Relaxed structures: RaHfS3

One point defect at a time was put into RaHfS3: S vacancy (site 1 of 2); Ra-on-Hf antisite; Hf interstitial. The perfect cell has 30 atoms. Its lattice was held, and the atoms relaxed.

RaHfS3 (Pm), relaxed in PBEsol:
{"group": "Pm", "cell": {"a": 4.971, "b": 4.971, "c": 4.971, "beta": 90.0}, "sites": [["Hf", "1b", 0.4909, 0.5, 0.5092], ["Ra", "1a", 0.9914, 0, 0.0086], ["S", "1a", 0.4932, 0, 0.5068], ["S", "1b", 0.4932, 0.5, 0.0079], ["S", "1b", 0.9922, 0.5, 0.5066]]}

A neutral S vacancy (site 1 of 2) in RaHfS3 (Pm), 30-atom cell, relaxed in PBEsol:
{"group": "C2/m", "cell": {"a": 14.061, "b": 9.942, "c": 11.116, "beta": 108.44}, "sites": [["Hf", "4h", 0, 0.2608, 0.5], ["Hf", "8j", 0.1671, 0.249, 0.1688], ["Ra", "4i", 0.0864, 0.5, 0.8477], ["Ra", "4i", 0.0898, 0, 0.8504], ["Ra", "4i", 0.2413, 0.5, 0.4991], ["S", "2d", 0, 0.5, 0.5], ["S", "4e", 0.25, 0.25, 0], ["S", "4g", 0, 0.2348, 0], ["S", "4i", 0.1526, 0.5, 0.1681], ["S", "4i", 0.1862, 0, 0.1812], ["S", "8j", 0.0816, 0.2268, 0.3371], ["S", "8j", 0.1633, 0.2214, 0.6618]]}

A neutral Hf interstitial in RaHfS3 (Pm), 30-atom cell, spin-polarized, relaxed in PBEsol:
31
Lattice="4.971 0 7.0307 4.971 0 -7.0307 0 10.5457 -3.5154" pbc="T T T"
S 4.971 3.413 -7.11
Ra 4.971 7.031 -6.974
S 2.536 8.643 -5.387
S 7.406 8.643 -5.387
Hf 4.971 1.76 -5.217
S 2.794 5.155 -5.051
S 7.148 5.155 -5.051
Hf 2.535 0.004 -3.525
Hf 7.407 0.004 -3.525
Hf 2.485 7.03 -3.461
Hf 7.457 7.03 -3.461
Ra 4.971 10.543 -3.497
S 4.971 0.101 -3.329
S 4.971 7.273 -3.23
Ra 4.971 4.045 -2.812
S 2.18 8.903 -1.868
S 7.762 8.903 -1.868
S 2.487 1.759 -1.704
S 7.455 1.759 -1.704
S 2.434 5.419 -1.532
S 7.508 5.419 -1.532
S 4.971 10.403 -0.176
Hf 2.436 3.512 0.12
Hf 7.506 3.512 0.12
Ra 4.971 7.033 0.054
S 4.971 3.662 0.29
S 2.519 1.756 1.81
S 7.423 1.756 1.81
Ra 4.971 10.018 2.926
S 4.971 6.788 3.338
Ra 4.971 3.518 3.607
